Relaxed point defects in Ca5AsPd2 (I4/mcm)

Each is one defect in a periodic cell, named by the atoms that it adds and removes. Nearby atoms may have rearranged, and its site needn't be the most stable one. Unless it was free, the lattice is the bulk crystal's, which may come from another functional.

One interstitial H atom (As4Ca20HPd8), relaxed in r2SCAN with the lattice free:
33
Lattice="0 0 -14.1235 -7.6996 0 14.1236 0 7.6996 14.1236" pbc="T T T"
Pd -0.94 2.897 -7.066
Ca -2.507 1.329 -5.048
Ca -5.163 1.329 -2.018
Ca -1.311 2.525 -1.997
Ca -7.685 0.002 0.04
Pd -2.881 0.955 -0.029
Ca -3.835 3.851 0.04
Pd -0.94 4.806 0.001
Ca -5.107 1.274 2.021
Ca -1.282 2.554 1.997
As -7.685 0.002 3.529
H -3.835 0.002 3.529
As -3.835 3.851 3.529
Ca -2.562 1.274 5.037
Ca -6.388 2.554 5.061
Ca -1.282 5.148 5.061
Ca -7.685 0.001 7.018
Ca -3.835 3.851 7.018
Pd -4.789 0.955 7.087
Pd -6.73 4.806 7.057
Pd -2.881 6.747 7.087
Ca -6.359 2.525 9.055
Ca -1.311 5.177 9.055
Ca -5.163 6.373 9.076
As -7.685 0.001 10.591
As -3.835 3.851 10.591
Ca -6.359 5.177 12.127
Ca -2.507 6.373 12.106
Pd -6.73 2.897 14.124
Pd -4.789 6.747 14.095
Ca -6.388 5.148 16.12
Ca -2.562 6.429 16.145
Ca -5.107 6.429 19.161
